Relaxed crystal structures

LiH (P63/mmc), relaxed in r2SCAN:
{"group": "P6_3/mmc", "cell": {"a": 2.786, "c": 4.87}, "sites": [["Li", "2a", 0, 0, 0], ["H", "2c", "1/3", "2/3", 0.25]]}

LiH (P63/mmc), relaxed in r2SCAN:
{"group": "P6_3/mmc", "cell": {"a": 2.81, "c": 9.527}, "sites": [["Li", "4f", "1/3", "2/3", 0.1214], ["H", "2a", 0, 0, 0], ["H", "2d", "1/3", "2/3", 0.75]]}

CsH (Cmcm), relaxed in r2SCAN:
{"group": "Cmcm", "cell": {"a": 3.997, "b": 11.791, "c": 5.056}, "sites": [["Cs", "4c", 0, 0.3796, 0.25], ["H", "4c", 0, 0.1135, 0.25]]}

NaLiH2 (R-3m), relaxed in r2SCAN:
{"group": "R-3m", "cell": {"a": 3.138, "c": 15.465}, "sites": [["Na", "3a", 0, 0, 0], ["Li", "3b", 0, 0, 0.5], ["H", "6c", 0, 0, 0.2403]]}

LiH (P42/mnm), relaxed in r2SCAN:
{"group": "P4_2/mnm", "cell": {"a": 5.134, "c": 3.106}, "sites": [["Li", "4g", 0.3179, 0.6821, 0], ["H", "4f", 0.3161, 0.3161, 0]]}

NaLi3H4 (P4/mmm), relaxed in r2SCAN:
{"group": "P4/mmm", "cell": {"a": 3.039, "c": 8.502}, "sites": [["Na", "1a", 0, 0, 0], ["Li", "2h", 0.5, 0.5, 0.2699], ["Li", "1b", 0, 0, 0.5], ["H", "1c", 0.5, 0.5, 0], ["H", "2g", 0, 0, 0.2705], ["H", "1d", 0.5, 0.5, 0.5]]}

NaLi3H4 (Cmmm), relaxed in r2SCANh:
{"group": "Cmmm", "cell": {"a": 8.482, "b": 6.004, "c": 2.994}, "sites": [["Na", "2a", 0, 0, 0], ["Li", "2b", 0.5, 0, 0], ["Li", "4f", 0.25, 0.25, 0.5], ["H", "4g", 0.2599, 0, 0], ["H", "4j", 0, 0.2714, 0.5]]}
